Relaxed crystal structures

Sc9Mg3O2 (P-3m1), relaxed in r2SCAN:
{"group": "P-3m1", "cell": {"a": 6.395, "c": 7.836}, "sites": [["Sc", "3e", 0.5, 0, 0], ["Sc", "6i", 0.1698, 0.8302, 0.3273], ["Mg", "1a", 0, 0, 0], ["Mg", "2d", "1/3", "2/3", 0.6645], ["O", "2d", "1/3", "2/3", 0.1587]]}

ScMgB4 (P6/mmm), relaxed in r2SCAN:
{"group": "P6/mmm", "cell": {"a": 3.112, "c": 7.017}, "sites": [["Sc", "1a", 0, 0, 0], ["Mg", "1b", 0, 0, 0.5], ["B", "4h", "1/3", "2/3", 0.2477]]}

MgV2B6 (P6/mmm), relaxed in r2SCAN:
{"group": "P6/mmm", "cell": {"a": 2.988, "c": 9.702}, "sites": [["Mg", "1a", 0, 0, 0], ["V", "2e", 0, 0, 0.3472], ["B", "4h", "1/3", "2/3", 0.186], ["B", "2d", "1/3", "2/3", 0.5]]}

MgAlB4 (P6/mmm), relaxed in r2SCAN:
{"group": "P6/mmm", "cell": {"a": 3.028, "c": 6.705}, "sites": [["Al", "1a", 0, 0, 0], ["Mg", "1b", 0, 0, 0.5], ["B", "4h", "1/3", "2/3", 0.234]]}

ScMg3Al4B16 (P6/mmm), relaxed in r2SCAN:
{"group": "P6/mmm", "cell": {"a": 6.068, "c": 6.73}, "sites": [["Al", "1a", 0, 0, 0], ["Al", "3f", 0.5, 0, 0], ["Sc", "1b", 0, 0, 0.5], ["Mg", "3g", 0.5, 0, 0.5], ["B", "4h", "1/3", "2/3", 0.2305], ["B", "12o", 0.1671, 0.3342, 0.2347]]}

ScMg4Al3B16 (P6/mmm), relaxed in r2SCAN:
{"group": "P6/mmm", "cell": {"a": 3.048, "c": 27.174}, "sites": [["Sc", "1a", 0, 0, 0], ["Mg", "2e", 0, 0, 0.1284], ["Al", "2e", 0, 0, 0.253], ["Mg", "2e", 0, 0, 0.3766], ["Al", "1b", 0, 0, 0.5], ["B", "4h", "1/3", "2/3", 0.0646], ["B", "4h", "1/3", "2/3", 0.1955], ["B", "4h", "1/3", "2/3", 0.311], ["B", "4h", "1/3", "2/3", 0.4423]]}

Mg3Al2B8O (R-3m), relaxed in r2SCAN:
{"group": "R-3m", "cell": {"a": 3.02, "c": 47.664}, "sites": [["Mg", "3a", 0, 0, 0], ["Mg", "6c", 0, 0, 0.1407], ["Al", "6c", 0, 0, 0.0701], ["B", "6c", 0, 0, 0.3709], ["B", "6c", 0, 0, 0.2961], ["B", "6c", 0, 0, 0.436], ["B", "6c", 0, 0, 0.2298], ["O", "3b", 0, 0, 0.5]]}

Mg2AlB4O (R-3m), relaxed in r2SCAN:
{"group": "R-3m", "cell": {"a": 3.013, "c": 27.572}, "sites": [["Al", "3a", 0, 0, 0], ["Mg", "6c", 0, 0, 0.1217], ["B", "6c", 0, 0, 0.3897], ["B", "6c", 0, 0, 0.2761], ["O", "3b", 0, 0, 0.5]]}

Mg2Al2B6O (R-3m), relaxed in r2SCAN:
{"group": "R-3m", "cell": {"a": 3.005, "c": 37.318}, "sites": [["Al", "6c", 0, 0, 0.0445], ["Mg", "6c", 0, 0, 0.1335], ["B", "6c", 0, 0, 0.3335], ["B", "6c", 0, 0, 0.4183], ["B", "6c", 0, 0, 0.2475], ["O", "3b", 0, 0, 0.5]]}

Mg3Al3B10O (R3m), relaxed in r2SCAN:
{"group": "R3m", "cell": {"a": 3.014, "c": 57.433}, "sites": [["Mg", "3a", 0, 0, 0], ["Mg", "3a", 0, 0, 0.1164], ["Mg", "3a", 0, 0, 0.2902], ["Al", "3a", 0, 0, 0.0583], ["Al", "3a", 0, 0, 0.1742], ["Al", "3a", 0, 0, 0.2322], ["B", "3a", 0, 0, 0.364], ["B", "3a", 0, 0, 0.419], ["B", "3a", 0, 0, 0.4811], ["B", "3a", 0, 0, 0.5367], ["B", "3a", 0, 0, 0.5918], ["B", "3a", 0, 0, 0.698], ["B", "3a", 0, 0, 0.7522], ["B", "3a", 0, 0, 0.8143], ["B", "3a", 0, 0, 0.8699], ["B", "3a", 0, 0, 0.9258], ["O", "3a", 0, 0, 0.6449]]}

Mg2AlB4O (R-3m), relaxed in r2SCAN:
{"group": "R-3m", "cell": {"a": 3.015, "c": 54.899}, "sites": [["Mg", "3a", 0, 0, 0], ["Mg", "3b", 0, 0, 0.5], ["Mg", "6c", 0, 0, 0.1222], ["Al", "6c", 0, 0, 0.0609], ["B", "6c", 0, 0, 0.3657], ["B", "6c", 0, 0, 0.3007], ["B", "6c", 0, 0, 0.4233], ["B", "6c", 0, 0, 0.2442], ["O", "6c", 0, 0, 0.1885]]}

Mg2AlB4O (R-3m), relaxed in r2SCAN:
{"group": "R-3m", "cell": {"a": 3.035, "c": 56.17}, "sites": [["Al", "3a", 0, 0, 0], ["Al", "3b", 0, 0, 0.5], ["Mg", "6c", 0, 0, 0.1179], ["Mg", "6c", 0, 0, 0.0595], ["B", "6c", 0, 0, 0.3612], ["B", "6c", 0, 0, 0.3053], ["B", "6c", 0, 0, 0.4241], ["B", "6c", 0, 0, 0.2432], ["O", "6c", 0, 0, 0.1839]]}

Mg2AlB4O (R-3m), relaxed in r2SCAN:
{"group": "R-3m", "cell": {"a": 3.053, "c": 56.941}, "sites": [["Al", "3a", 0, 0, 0], ["Al", "3b", 0, 0, 0.5], ["Mg", "6c", 0, 0, 0.1156], ["Mg", "6c", 0, 0, 0.0586], ["B", "6c", 0, 0, 0.3609], ["B", "6c", 0, 0, 0.3057], ["B", "6c", 0, 0, 0.4225], ["B", "6c", 0, 0, 0.2442], ["O", "6c", 0, 0, 0.1503]]}

Mg2AlB4O (P-3m1), relaxed in r2SCAN:
{"group": "P-3m1", "cell": {"a": 3.016, "c": 27.407}, "sites": [["Al", "1a", 0, 0, 0], ["Al", "2c", 0, 0, 0.2442], ["Mg", "2c", 0, 0, 0.1222], ["Mg", "2c", 0, 0, 0.3669], ["Mg", "2d", "1/3", "2/3", 0.5439], ["O", "2d", "1/3", "2/3", 0.4123], ["O", "1b", 0, 0, 0.5], ["B", "2d", "1/3", "2/3", 0.0572], ["B", "2d", "1/3", "2/3", 0.9428], ["B", "2d", "1/3", "2/3", 0.1874], ["B", "2d", "1/3", "2/3", 0.813], ["B", "2d", "1/3", "2/3", 0.3009], ["B", "2d", "1/3", "2/3", 0.6978]]}
